Relaxed point defects in SnTe (Pnma)

Each is one defect in a periodic cell, named by the atoms that it adds and removes. Nearby atoms may have rearranged, and its site needn't be the most stable one. Unless it was free, the lattice is the bulk crystal's, which may come from another functional.

Sb in place of one Te atom (SbSn24Te23, charge +1), relaxed in r2SCAN+rVV10:
48
Lattice="0 0 9.4955 12.2558 0 0 0 13.2858 0" pbc="T T T"
Te 7.893 3.419 0.029
Te 4.39 5.517 0.114
Te 4.356 9.963 0.065
Sn 1.42 5.425 0.379
Sn 1.439 9.862 0.54
Sn 1.135 0.991 0.662
Sn 7.55 9.98 1.888
Sn 7.544 1.144 2.002
Sn 7.621 5.601 2.042
Te 10.495 10.044 2.24
Te 10.472 1.177 2.309
Te 10.546 5.593 2.36
Te 1.623 3.268 2.462
Te 1.729 7.547 2.519
Te 1.689 12.033 2.549
Sn 4.548 3.234 2.645
Sn 4.668 7.784 2.687
Sn 4.635 12.162 2.833
Sn 10.832 3.336 4.348
Sn 10.813 7.818 4.3
Sn 10.751 12.187 4.272
Te 7.889 3.364 4.676
Te 4.589 5.454 4.651
Te 7.884 7.879 4.666
Te 4.375 9.908 4.748
Te 7.81 12.241 4.691
Te 4.343 1.03 4.806
Sn 1.451 9.902 5.134
Sn 1.755 5.501 5.18
Sn 1.42 1.025 5.301
Sn 7.691 5.632 6.618
Sn 7.628 1.122 6.683
Sn 7.53 9.995 6.72
Te 10.613 5.613 6.967
Te 10.541 1.153 7.064
Te 1.795 7.67 7.147
Te 10.464 10.033 7.086
Te 1.668 12.021 7.173
Te 2.154 2.977 7.443
Sn 4.566 12.299 7.428
Sn 5.318 3.515 7.647
Sn 4.715 7.784 7.636
Sn 10.814 3.36 8.988
Sn 10.809 7.773 9.032
Sn 10.667 12.182 9.111
Sb 3.937 1.342 9.153
Te 7.882 7.77 9.443
Te 7.733 12.298 9.432

Sb in place of one Te atom (SbSn48Te47, charge -1), relaxed in r2SCAN+rVV10:
96
Lattice="-12.2558 0 9.4955 12.2558 0 9.4955 0 13.2858 9.4955" pbc="T T T"
Te -1.79 1.125 2.304
Sn -1.467 3.344 4.288
Te 4.366 1.11 4.764
Sn 1.433 1.086 5.163
Sn 1.453 5.515 5.171
Sn -4.721 1.114 6.675
Sn 7.559 1.117 6.659
Te -1.788 5.553 7.039
Te -1.773 1.122 7.055
Te 1.736 3.307 7.154
Te 1.728 7.74 7.178
Sn 4.675 3.322 7.554
Sn -1.454 3.351 9.021
Sn -1.469 7.779 9.018
Te -4.392 3.346 9.405
Te 7.873 3.321 9.424
Te -4.403 7.757 9.429
Te 4.357 1.109 9.538
Te 4.374 5.535 9.532
Sb -7.823 1.102 9.681
Sn -10.732 1.085 9.929
Sn 1.438 5.508 9.931
Sn 1.443 9.939 9.942
Sn 1.408 1.083 9.951
Sn -4.804 1.119 11.335
Sn 7.533 1.109 11.401
Sn -4.707 5.548 11.418
Sn 7.551 5.535 11.408
Sn -4.706 9.971 11.41
Te -1.798 1.127 11.767
Te -1.765 5.555 11.797
Te -1.772 9.987 11.813
Te -10.574 3.323 11.933
Te 1.739 3.308 11.92
Te 1.731 7.727 11.921
Te 1.683 12.154 11.942
Sn -7.643 3.287 12.231
Sn 4.677 3.315 12.324
Sn 4.672 7.741 12.318
Sn -7.586 7.757 12.311
Sn -1.461 3.333 13.757
Sn -1.47 7.78 13.792
Sn -1.47 12.217 13.789
Te -4.393 3.33 14.178
Te 7.848 3.32 14.183
Te -4.406 7.749 14.174
Te 7.855 7.755 14.172
Te -4.407 12.186 14.188
Te 4.367 1.105 14.298
Te -7.878 5.542 14.279
Te 4.38 5.531 14.299
Te -7.879 9.962 14.293
Te 4.384 9.96 14.284
Sn 1.429 1.077 14.705
Sn 1.448 5.489 14.714
Sn 1.459 9.949 14.672
Sn -4.692 5.533 16.158
Sn 7.509 5.532 16.156
Sn -4.742 9.976 16.162
Sn 7.567 9.98 16.156
Te -1.757 1.126 16.549
Te -1.783 9.986 16.538
Te 10.501 9.993 16.545
Te -1.757 5.547 16.551
Te 1.758 3.289 16.686
Te 1.728 7.737 16.675
Te 1.736 12.179 16.654
Sn -7.591 7.752 17.04
Sn 4.664 7.754 17.033
Sn 4.675 12.182 17.047
Sn 4.706 3.241 17.169
Sn -7.546 12.257 17.166
Sn -1.424 3.329 18.539
Sn -1.476 7.785 18.519
Sn -1.453 12.206 18.526
Sn 10.847 12.232 18.539
Te -4.407 7.755 18.933
Te -4.39 12.165 18.917
Te 7.882 12.181 18.924
Te 4.375 9.97 19.026
Te 4.381 5.551 19.051
Te -7.881 9.958 19.051
Sn 1.448 5.521 19.424
Sn 1.439 9.951 19.421
Sn -4.708 9.966 20.927
Te -1.77 5.549 21.299
Te -1.766 9.984 21.304
Te 1.732 7.75 21.408
Te 1.74 12.165 21.417
Sn -7.641 12.218 21.728
Sn 4.679 12.18 21.819
Sn -1.464 7.772 23.286
Sn -1.465 12.232 23.26
Te -4.396 12.185 23.677
Sn 1.448 9.96 24.203
Te 1.758 12.175 26.181

Sb in place of one Te atom (SbSn48Te47, atomic moments summing to 0.6 μB), relaxed in r2SCAN+rVV10:
96
Lattice="-12.2558 0 9.4955 12.2558 0 9.4955 0 13.2858 9.4955" pbc="T T T"
Te -1.783 1.12 2.305
Sn -1.47 3.334 4.292
Te 4.357 1.118 4.787
Sn 1.417 1.097 5.205
Sn 1.457 5.529 5.194
Sn -4.689 1.105 6.674
Te -1.752 5.555 7.047
Te -1.746 1.12 7.06
Te 1.737 3.317 7.179
Te 1.734 7.749 7.198
Sn 4.677 3.325 7.584
Sn -1.439 3.346 9.033
Sn -1.46 7.78 9.029
Te -4.388 3.34 9.419
Te 7.876 3.315 9.422
Te -4.396 7.766 9.424
Te 4.365 1.112 9.563
Te 4.377 5.539 9.56
Sb -7.801 1.105 9.703
Sn -10.731 1.097 9.945
Sn 1.439 9.938 9.941
Sn 1.423 1.099 9.973
Sn 1.436 5.514 9.958
Sn -4.733 1.103 11.348
Sn 7.54 1.105 11.406
Sn 7.564 5.521 11.406
Sn -4.679 5.56 11.42
Sn -4.694 9.979 11.406
Te -1.76 1.112 11.772
Te -1.744 5.545 11.793
Te -1.761 9.978 11.806
Te 1.735 7.734 11.941
Te -10.599 3.333 11.952
Te 1.739 3.316 11.951
Te 1.65 12.156 11.951
Sn -7.687 3.304 12.269
Sn 4.679 3.317 12.347
Sn 4.672 7.739 12.341
Sn -7.582 7.773 12.345
Sn 4.556 12.225 12.27
Sn -1.469 3.319 13.77
Sn -1.452 7.761 13.79
Sn -1.47 12.201 13.789
Te -4.413 3.309 14.134
Te 7.85 3.324 14.184
Te -4.394 7.744 14.165
Te 7.863 7.756 14.165
Te -4.405 12.176 14.189
Te 4.386 1.114 14.328
Te -7.86 5.54 14.307
Te 4.392 5.535 14.327
Te -7.865 9.98 14.328
Te 4.394 9.977 14.293
Sn 1.449 1.096 14.731
Sn 1.455 5.503 14.724
Sn 1.457 9.955 14.689
Sn -4.697 1.11 16.14
Sn -4.685 5.521 16.136
Sn 7.572 9.975 16.138
Sn 7.555 5.538 16.158
Sn -4.701 9.959 16.16
Te -1.755 1.122 16.532
Te -1.745 5.53 16.534
Te -1.749 9.968 16.534
Te 10.507 9.994 16.541
Te 1.773 3.305 16.722
Te 1.739 7.745 16.692
Te 1.737 12.172 16.676
Sn -7.584 7.744 17.066
Sn 4.673 7.775 17.074
Sn 4.677 12.191 17.073
Sn 4.734 3.286 17.217
Sn -7.518 12.222 17.208
Sn -1.429 3.318 18.53
Sn -1.457 7.757 18.52
Sn -1.44 12.186 18.525
Sn 10.832 12.226 18.534
Te -4.393 7.732 18.912
Te -4.386 12.15 18.916
Te 7.878 12.185 18.917
Te 4.39 5.56 19.089
Te -7.863 9.952 19.087
Te 4.376 9.977 19.058
Sn 1.438 5.541 19.438
Sn 1.436 9.962 19.457
Sn -4.682 9.933 20.912
Te -1.756 5.547 21.299
Te -1.745 9.975 21.288
Te 1.734 7.754 21.441
Te 1.74 12.178 21.444
Sn 4.684 12.195 21.844
Sn -1.45 7.771 23.286
Sn -1.474 12.206 23.27
Te -4.417 12.188 23.632
Sn 1.456 9.973 24.217
Te 1.774 12.18 26.212

One Te vacancy (Sn24Te23, charge +2), relaxed in r2SCAN+rVV10:
47
Lattice="0 0 9.4955 12.2558 0 0 0 13.2858 0" pbc="T T T"
Te 7.867 7.763 0.006
Te 4.416 5.414 0.087
Sn 1.465 10.017 0.432
Sn 1.456 5.505 0.464
Sn 0.776 1.054 0.799
Sn 7.606 1.125 1.938
Sn 7.631 5.489 1.983
Sn 7.63 9.991 1.968
Sn 4.634 7.706 2.235
Te 10.547 5.549 2.325
Te 10.555 10.034 2.269
Te 1.742 7.751 2.434
Te 10.534 1.128 2.491
Te 1.727 3.267 2.498
Te 1.823 12.121 2.516
Sn 4.67 3.272 2.724
Sn 4.772 12.146 2.882
Sn 10.786 7.77 4.277
Sn 10.792 3.386 4.444
Sn 10.821 12.088 4.407
Te 4.369 5.52 4.629
Te 7.855 3.361 4.724
Te 7.871 7.799 4.667
Te 7.886 12.186 4.729
Te 4.382 9.884 4.797
Te 4.423 1.06 4.869
Sn 1.465 1.144 5.235
Sn 1.398 5.545 5.225
Sn 1.42 9.99 5.303
Sn 7.642 1.101 6.739
Sn 7.676 5.584 6.687
Sn 7.624 9.91 6.708
Te 10.569 1.147 7.017
Sn 4.769 3.651 6.97
Sn 4.651 11.881 7.025
Te 10.588 5.594 7.083
Te 10.533 9.969 7.137
Te 1.888 3.309 7.232
Te 1.78 7.69 7.249
Te 1.75 12.22 7.287
Sn 4.712 7.705 7.581
Sn 10.791 3.335 9.025
Sn 10.684 12.168 9.073
Sn 10.795 7.738 9.171
Te 7.891 3.343 9.44
Te 7.777 12.257 9.447
Te 4.417 9.954 9.47

One Te vacancy (Sn24Te23), relaxed in r2SCAN+rVV10:
47
Lattice="0 0 9.4955 12.2558 0 0 0 13.2858 0" pbc="T T T"
Te 7.817 3.357 0.003
Te 4.347 5.465 0.135
Sn 2.007 1.289 0.212
Sn 1.385 5.597 0.44
Sn 1.534 10.029 0.458
Sn 7.589 9.989 1.922
Sn 7.558 1.108 1.998
Sn 7.648 5.539 2.011
Te 10.48 1.149 2.287
Te 1.573 3.26 2.337
Te 10.528 10.021 2.279
Te 10.553 5.586 2.362
Te 1.95 12.233 2.358
Sn 4.462 3.214 2.539
Te 1.751 7.763 2.489
Sn 4.672 7.559 2.687
Sn 4.848 12.217 2.947
Sn 10.8 12.209 4.247
Sn 10.784 3.312 4.367
Sn 10.742 7.768 4.364
Te 7.862 3.359 4.674
Te 4.47 5.421 4.677
Te 7.832 7.808 4.723
Te 7.872 12.232 4.75
Te 4.357 1.145 4.81
Te 4.432 9.924 4.876
Sn 1.574 5.586 5.12
Sn 1.461 10.098 5.074
Sn 1.406 1.166 5.245
Sn 7.569 1.165 6.731
Sn 7.536 5.529 6.697
Sn 7.654 9.958 6.77
Te 10.481 5.565 7.013
Te 10.514 1.163 7.08
Te 1.691 7.749 7.087
Te 10.545 10.025 7.089
Te 1.815 3.348 7.232
Sn 4.547 11.917 7.183
Te 1.64 12.193 7.21
Sn 4.606 7.64 7.462
Sn 4.53 2.743 8.27
Sn 10.779 3.323 9.05
Sn 10.808 7.748 9.028
Sn 10.741 12.224 9.149
Te 4.428 9.899 9.375
Te 7.798 12.255 9.428
Te 7.881 7.772 9.457

One Te vacancy (Sn24Te23, charge +1, atomic moments summing to 0.5 μB), relaxed in r2SCAN+rVV10:
47
Lattice="0 0 9.4955 12.2558 0 0 0 13.2858 0" pbc="T T T"
Te 4.344 5.507 0.111
Sn 2.118 1.209 0.301
Sn 1.357 5.598 0.444
Sn 1.519 10.019 0.451
Sn 7.596 9.985 1.912
Sn 7.596 1.103 1.992
Sn 7.67 5.532 1.998
Te 10.512 1.161 2.262
Te 1.591 3.23 2.329
Te 10.576 5.579 2.34
Te 10.53 10.027 2.264
Te 1.964 12.239 2.34
Te 1.739 7.759 2.49
Sn 4.517 3.224 2.674
Sn 4.66 7.554 2.659
Sn 4.904 12.254 2.973
Sn 10.789 12.216 4.227
Sn 10.786 3.309 4.347
Sn 10.717 7.773 4.335
Te 7.871 3.361 4.663
Te 4.445 5.396 4.67
Te 7.808 7.811 4.705
Te 7.867 12.232 4.735
Te 4.396 9.949 4.839
Te 4.378 1.167 4.867
Sn 1.534 5.572 5.122
Sn 1.417 10.079 5.121
Sn 1.411 1.16 5.26
Sn 7.635 1.148 6.721
Sn 7.552 5.54 6.679
Sn 7.662 9.95 6.756
Te 10.481 5.586 7.004
Te 10.554 1.165 7.081
Te 1.696 7.737 7.083
Te 10.551 10.024 7.071
Te 1.767 3.351 7.238
Sn 4.578 11.873 7.171
Te 1.656 12.203 7.241
Sn 4.614 7.657 7.463
Sn 4.466 2.801 8.322
Sn 10.71 3.357 9.042
Sn 10.792 7.757 9.027
Sn 10.701 12.198 9.137
Te 7.87 7.775 9.445
Te 4.423 9.883 9.382
Te 7.769 12.259 9.415
Te 7.767 3.356 9.481

One Sn vacancy (Sn23Te24, charge -2), relaxed in r2SCAN+rVV10:
47
Lattice="0 0 9.4955 12.2558 0 0 0 13.2858 0" pbc="T T T"
Te 4.404 5.454 0.041
Te 4.353 1.069 0.117
Te 4.453 9.926 0.056
Sn 1.538 10.01 0.414
Sn 1.484 5.481 0.494
Sn 7.374 1.135 1.82
Sn 7.584 5.55 1.968
Sn 7.589 9.979 1.953
Te 10.416 1.146 2.234
Te 10.513 5.586 2.315
Te 10.521 10.004 2.32
Te 1.762 7.719 2.405
Te 1.665 3.271 2.52
Te 1.677 12.08 2.506
Sn 4.532 12.167 2.732
Sn 4.551 3.316 2.757
Sn 4.678 7.758 2.805
Sn 10.801 3.289 4.233
Sn 10.813 12.245 4.249
Sn 10.84 7.771 4.344
Te 7.876 3.359 4.718
Te 7.901 7.801 4.73
Te 7.883 12.234 4.727
Te 4.437 1.048 4.765
Te 4.453 5.503 4.804
Te 4.434 9.898 4.814
Sn 1.527 5.39 5.011
Sn 1.523 1.106 5.125
Sn 1.493 10.051 5.139
Sn 7.611 1.114 6.731
Sn 7.593 5.544 6.713
Sn 7.58 10.01 6.721
Te 10.52 10.019 7.04
Te 10.541 1.156 7.088
Te 1.752 3.266 7.13
Te 10.527 5.566 7.055
Te 1.698 7.679 7.203
Te 1.755 12.185 7.226
Sn 4.559 7.736 7.492
Sn 4.654 3.232 7.593
Sn 4.702 12.269 7.639
Sn 10.835 7.769 9.024
Sn 10.859 3.327 9.099
Sn 10.887 12.2 9.068
Te 7.912 3.4 9.435
Te 7.926 12.197 9.43
Te 7.891 7.792 9.468

One Sn vacancy (Sn23Te24), relaxed in r2SCAN+rVV10:
47
Lattice="0 0 9.4955 12.2558 0 0 0 13.2858 0" pbc="T T T"
Te 7.83 3.371 0.05
Te 4.359 9.955 0.035
Te 4.35 5.512 0.128
Sn 1.376 5.398 0.516
Sn 1.46 9.993 0.557
Sn 7.547 9.981 1.858
Sn 7.626 5.573 2.022
Sn 7.585 1.111 2.076
Te 10.513 1.144 2.257
Te 10.487 10.013 2.27
Te 1.628 3.212 2.422
Te 10.557 5.593 2.367
Te 1.719 12.102 2.523
Sn 4.507 3.3 2.648
Te 1.775 7.615 2.555
Sn 4.734 7.814 2.72
Sn 4.616 12.152 2.856
Sn 10.781 12.19 4.248
Sn 10.896 3.302 4.298
Sn 10.784 7.808 4.347
Te 7.941 3.37 4.665
Te 4.561 5.467 4.675
Te 7.869 7.839 4.733
Te 7.849 12.22 4.728
Te 4.395 1.052 4.824
Te 4.438 9.919 4.832
Sn 1.676 5.569 4.905
Sn 1.495 9.966 5.004
Sn 1.47 1.018 5.222
Sn 7.684 1.14 6.686
Sn 7.672 5.583 6.666
Sn 7.611 9.972 6.801
Te 10.577 5.567 7.008
Te 10.59 1.16 7.119
Te 1.728 7.654 7.06
Te 10.526 10.018 7.082
Te 1.644 12.045 7.143
Sn 4.532 12.314 7.374
Te 2.072 2.905 7.521
Sn 5.115 3.493 7.612
Sn 4.59 7.759 7.573
Sn 10.874 7.753 9.019
Sn 10.768 3.348 9.089
Sn 10.728 12.179 9.144
Te 3.75 1.321 9.198
Te 7.92 7.764 9.421
Te 7.779 12.282 9.438

One interstitial Te atom (Sn24Te25, charge -2), loosely relaxed in r2SCAN+rVV10:
49
Lattice="0 0 9.4955 12.2558 0 0 0 13.2858 0" pbc="T T T"
Sn 1.847 1.063 0.052
Te 4.47 10.062 0.134
Te 7.957 12.054 0.143
Sn 1.548 9.978 0.222
Sn 0.869 5.258 0.817
Te 3.305 3.469 0.962
Sn 7.142 5.645 1.609
Sn 7.556 0.934 2.078
Sn 7.64 9.874 2.238
Te 1.711 12.29 2.234
Te 10.441 1.17 2.302
Te 1.664 7.674 2.325
Te 10.121 5.547 2.399
Sn 4.583 7.744 2.407
Te 10.552 9.906 2.377
Sn 4.589 12.325 2.551
Te 0.983 3.397 3.107
Sn 5.378 3.362 3.186
Te 4.318 9.993 4.344
Sn 10.81 12.162 4.294
Sn 10.53 3.351 4.363
Sn 10.761 7.653 4.391
Te 7.867 12.169 4.616
Te 4.387 5.627 4.708
Te 4.323 1.015 4.809
Te 7.835 7.699 4.813
Sn 1.463 5.602 5.022
Sn 1.424 9.914 5.029
Sn 1.415 1.135 5.161
Te 7.57 3.218 5.224
Sn 7.678 9.89 6.73
Sn 7.576 0.867 6.985
Te 10.616 5.493 7.043
Te 10.648 10.017 7.001
Te 1.66 3.374 7.08
Sn 7.657 5.544 7.082
Te 1.948 7.926 7.132
Sn 4.605 11.89 7.062
Te 1.684 12.06 7.147
Te 10.542 1.04 7.156
Sn 4.836 8.246 7.316
Sn 4.587 3.451 7.676
Te 4.718 0.69 8.985
Sn 10.991 7.698 8.985
Sn 10.778 3.238 9.121
Te 4.714 6.117 9.169
Sn 10.887 12.113 9.154
Te 7.807 3.292 9.413
Te 8.08 7.906 9.351

One interstitial Te atom (Sn24Te25), loosely relaxed in r2SCAN+rVV10:
49
Lattice="0 0 9.4955 12.2558 0 0 0 13.2858 0" pbc="T T T"
Te 4.459 5.427 0.055
Te 7.839 7.767 0.056
Sn 1.516 9.997 0.297
Sn 1.538 5.419 0.425
Sn 0.519 1.035 0.983
Te 3.478 1.77 0.971
Sn 7.367 1.075 1.651
Sn 7.586 5.546 2.006
Sn 7.644 9.959 2.096
Te 10.483 5.529 2.346
Te 1.672 7.701 2.271
Te 10.546 9.988 2.345
Sn 4.573 7.792 2.463
Sn 4.376 12.511 2.494
Te 10.205 1.088 2.602
Te 1.499 11.957 2.624
Te 1.344 3.272 2.777
Sn 5.25 3.379 2.922
Sn 10.891 7.732 4.31
Sn 10.756 3.353 4.414
Sn 10.679 12.09 4.49
Te 4.327 5.656 4.575
Te 4.418 9.845 4.616
Te 7.939 7.724 4.686
Te 7.764 12.144 4.747
Te 4.504 1.054 4.785
Te 7.799 3.354 4.926
Sn 1.582 1.141 5.101
Sn 1.422 5.52 5.203
Sn 1.531 9.858 5.239
Sn 7.451 9.889 6.668
Sn 7.973 1.021 6.805
Sn 7.71 5.598 6.838
Te 10.866 1.107 7.002
Sn 4.641 11.864 7.048
Te 1.901 3.278 7.116
Sn 4.787 3.699 7.122
Te 10.658 5.607 7.078
Te 10.433 9.898 7.103
Te 1.744 12.099 7.176
Te 1.737 7.609 7.344
Sn 4.665 7.739 7.508
Te 5.308 1.059 8.502
Sn 11.005 3.361 9.02
Sn 10.942 12.049 9.018
Sn 10.75 7.742 9.208
Te 8.091 3.383 9.408
Te 4.438 9.993 9.488
Te 8.032 12.102 9.459

One interstitial Te atom (Sn24Te25, charge +2), relaxed in r2SCAN+rVV10:
49
Lattice="0 0 9.4955 12.2558 0 0 0 13.2858 0" pbc="T T T"
Te 4.424 9.939 0.088
Sn 1.498 10.025 0.388
Te 4.46 5.807 0.453
Sn 0.913 1.15 0.813
Sn 1.338 5.619 0.788
Sn 7.409 1.172 1.806
Sn 7.599 5.54 1.941
Sn 7.557 9.918 1.989
Te 10.585 5.561 2.288
Te 10.488 10.021 2.26
Te 10.479 1.182 2.365
Te 1.692 12.12 2.522
Te 1.65 7.906 2.585
Te 1.634 3.272 2.741
Sn 4.597 7.789 2.831
Sn 4.619 12.12 2.763
Sn 4.597 3.304 2.872
Sn 10.835 3.364 4.332
Sn 10.804 7.783 4.258
Sn 10.787 12.139 4.305
Te 7.858 7.811 4.619
Te 7.893 3.3 4.749
Te 7.853 12.166 4.658
Te 4.414 5.483 4.843
Te 4.363 1.034 4.897
Te 4.372 9.974 4.867
Sn 1.433 0.901 5.103
Sn 1.518 5.83 5.071
Sn 1.433 9.973 5.401
Sn 7.602 5.601 6.639
Te 1.184 3.36 6.731
Sn 7.593 9.928 6.657
Sn 7.796 0.848 6.762
Te 10.484 5.666 7.027
Te 10.593 1.09 7.079
Sn 5.606 2.905 7.079
Te 10.54 10.01 7.086
Te 1.801 7.689 7.326
Sn 4.638 12.017 7.387
Te 1.716 12.187 7.376
Sn 4.74 7.712 7.663
Te 3.145 3.359 8.68
Sn 10.806 3.39 8.94
Sn 10.798 7.777 9.099
Sn 10.744 12.126 9.131
Te 7.867 3.417 9.389
Te 7.828 12.219 9.411
Te 4.606 0.856 9.464
Te 7.881 7.785 9.476

One interstitial Te atom (Sn24Te25, charge -1, atomic moments summing to 0.5 μB), loosely relaxed in r2SCAN+rVV10:
49
Lattice="0 0 9.4955 12.2558 0 0 0 13.2858 0" pbc="T T T"
Te 4.463 5.415 0.04
Te 7.837 7.775 0.031
Te 4.447 10.005 0.005
Sn 1.51 9.908 0.2
Sn 1.547 5.407 0.423
Sn 0.436 0.993 1.029
Te 3.395 1.819 1.002
Sn 7.371 1.086 1.652
Sn 7.589 5.55 1.983
Sn 7.663 9.936 2.115
Te 1.672 7.685 2.26
Te 10.563 9.975 2.326
Te 10.474 5.543 2.373
Sn 4.57 7.796 2.478
Sn 4.342 12.566 2.472
Te 10.21 1.09 2.643
Te 1.492 11.931 2.612
Te 1.329 3.35 2.841
Sn 5.273 3.39 2.903
Sn 10.795 3.387 4.443
Sn 10.873 7.743 4.352
Sn 10.682 12.067 4.478
Te 4.356 5.649 4.574
Te 4.395 9.858 4.619
Te 7.908 7.729 4.684
Te 4.502 1.079 4.798
Te 7.769 12.136 4.753
Te 7.801 3.347 4.935
Sn 1.571 1.111 5.059
Sn 1.434 5.507 5.128
Sn 1.517 9.873 5.245
Sn 7.506 9.885 6.69
Sn 7.953 1.028 6.829
Sn 7.714 5.582 6.853
Te 10.863 1.075 6.971
Te 10.674 5.602 7.035
Te 1.874 3.283 7.082
Sn 4.77 3.662 7.104
Te 10.472 9.894 7.095
Sn 4.658 11.875 7.064
Te 1.753 12.104 7.188
Te 1.712 7.648 7.382
Sn 4.638 7.75 7.521
Te 5.28 1.064 8.555
Sn 11.077 3.317 8.955
Sn 10.966 12.09 9.084
Sn 10.756 7.737 9.168
Te 8.144 3.373 9.386
Te 8.042 12.106 9.477

One interstitial Te atom (Sn24Te25, charge +1, atomic moments summing to 0.6 μB), loosely relaxed in r2SCAN+rVV10:
49
Lattice="0 0 9.4955 12.2558 0 0 0 13.2858 0" pbc="T T T"
Te 7.823 7.766 0.025
Te 4.427 10.002 0.04
Te 4.457 5.458 0.065
Sn 1.544 5.448 0.421
Sn 1.5 9.993 0.373
Sn 0.532 1.054 0.937
Te 3.526 1.682 1.017
Sn 7.398 1.08 1.656
Sn 7.607 5.539 1.969
Sn 7.654 9.947 2.076
Te 10.504 5.531 2.327
Te 1.678 7.69 2.315
Te 10.555 9.976 2.307
Sn 4.584 7.815 2.478
Te 10.239 1.068 2.572
Sn 4.384 12.4 2.588
Te 1.432 3.289 2.725
Te 1.478 11.999 2.65
Sn 5.29 3.38 2.964
Sn 10.859 7.732 4.296
Sn 10.781 3.328 4.367
Sn 10.669 12.066 4.47
Te 4.341 5.663 4.636
Te 4.373 9.859 4.641
Te 7.913 7.724 4.666
Te 7.753 12.128 4.733
Te 4.546 1.042 4.812
Te 7.837 3.361 4.883
Sn 1.638 1.148 5.122
Sn 1.422 5.511 5.241
Sn 1.476 9.89 5.237
Sn 7.477 9.883 6.668
Sn 7.962 1.017 6.766
Sn 7.683 5.595 6.807
Te 10.854 1.114 6.942
Te 10.625 5.602 7.04
Te 10.448 9.897 7.106
Sn 4.655 11.857 7.092
Te 1.863 3.27 7.18
Sn 4.724 3.739 7.15
Te 1.774 12.131 7.168
Te 1.707 7.647 7.331
Sn 4.636 7.753 7.536
Te 5.306 1.084 8.494
Sn 10.974 3.362 8.977
Sn 10.911 12.055 9.009
Sn 10.735 7.718 9.191
Te 8.078 3.382 9.381
Te 8.006 12.104 9.445

One interstitial Sn atom (Sn25Te24, charge +2), loosely relaxed in r2SCAN+rVV10:
49
Lattice="0 0 9.4955 12.2558 0 0 0 13.2858 0" pbc="T T T"
Te 4.58 1.019 0.005
Te 4.457 5.4 0.1
Te 4.431 9.881 0.082
Sn 1.544 5.467 0.524
Sn 1.518 9.894 0.49
Sn 1.896 0.942 0.838
Sn 7.537 5.595 1.817
Sn 7.544 9.987 1.896
Sn 7.674 1.177 1.992
Te 10.525 5.668 2.132
Te 10.55 10.01 2.231
Te 10.56 1.173 2.522
Te 1.694 7.659 2.504
Te 1.776 3.206 2.601
Te 1.805 11.985 2.635
Sn 4.603 7.704 2.805
Sn 4.727 3.3 2.881
Sn 4.751 12.037 2.927
Sn 10.62 7.745 4.257
Sn 10.747 3.528 4.362
Sn 10.751 12.172 4.491
Te 7.8 3.506 4.574
Te 7.74 7.876 4.575
Te 7.814 12.204 4.601
Te 4.397 5.474 4.846
Te 4.52 1.003 4.87
Te 4.411 9.815 4.9
Sn 1.555 1.042 5.257
Sn 1.458 5.515 5.285
Sn 1.477 9.878 5.366
Te 10.561 1.281 6.426
Sn 7.546 1.188 6.51
Sn 7.468 5.635 6.585
Sn 7.534 9.993 6.646
Te 10.498 5.816 6.769
Te 10.53 10.065 7.007
Te 1.686 3.243 7.245
Te 1.708 12.103 7.321
Te 1.738 7.622 7.359
Sn 4.586 3.309 7.484
Sn 4.624 12.076 7.492
Sn 4.67 7.675 7.621
Sn 10.652 3.971 9.051
Sn 10.743 7.789 9.069
Sn 11.517 1.163 9.187
Te 7.846 3.376 9.35
Te 7.814 7.858 9.333
Sn 10.58 11.707 9.342
Te 7.792 12.305 9.42

One interstitial Sn atom (Sn25Te24, charge +4), loosely relaxed in r2SCAN+rVV10:
49
Lattice="0 0 9.4955 12.2558 0 0 0 13.2858 0" pbc="T T T"
Te 4.438 5.423 0.022
Te 4.394 9.889 0.069
Sn 1.526 5.574 0.382
Sn 1.42 9.946 0.393
Sn 1.248 0.99 0.532
Sn 6.089 2.469 1.318
Sn 7.673 5.719 1.927
Sn 7.637 9.906 2.01
Te 10.561 5.635 2.235
Sn 7.887 0.493 2.297
Te 10.556 10.052 2.289
Te 10.597 1.223 2.39
Te 1.612 3.27 2.432
Te 1.719 7.717 2.399
Te 1.731 12.099 2.452
Sn 4.63 7.814 2.666
Sn 4.629 12.113 2.691
Sn 4.253 3.3 3.284
Sn 10.847 7.79 4.238
Sn 10.674 3.453 4.389
Sn 10.883 12.115 4.391
Te 7.892 7.821 4.626
Te 7.756 3.4 4.673
Te 4.416 9.952 4.718
Te 7.879 12.272 4.722
Te 4.326 5.615 4.817
Te 4.373 0.962 4.878
Sn 1.391 1.008 5.218
Sn 1.273 5.627 5.219
Sn 1.492 9.943 5.228
Sn 7.524 5.603 6.631
Sn 7.584 1.253 6.737
Sn 7.64 9.788 6.752
Te 10.514 1.168 6.973
Te 10.556 10.038 7.014
Te 1.619 3.308 7.108
Te 10.501 5.605 7.055
Te 1.783 7.73 7.237
Te 1.817 12.107 7.245
Sn 4.519 3.406 7.336
Sn 4.779 11.968 7.453
Sn 4.717 7.696 7.593
Sn 11.111 3.292 8.924
Sn 10.781 12.199 8.987
Sn 10.856 7.762 9.069
Te 8.03 3.675 9.213
Te 4.217 1.051 9.274
Te 7.908 7.898 9.382
Te 7.843 12.159 9.481
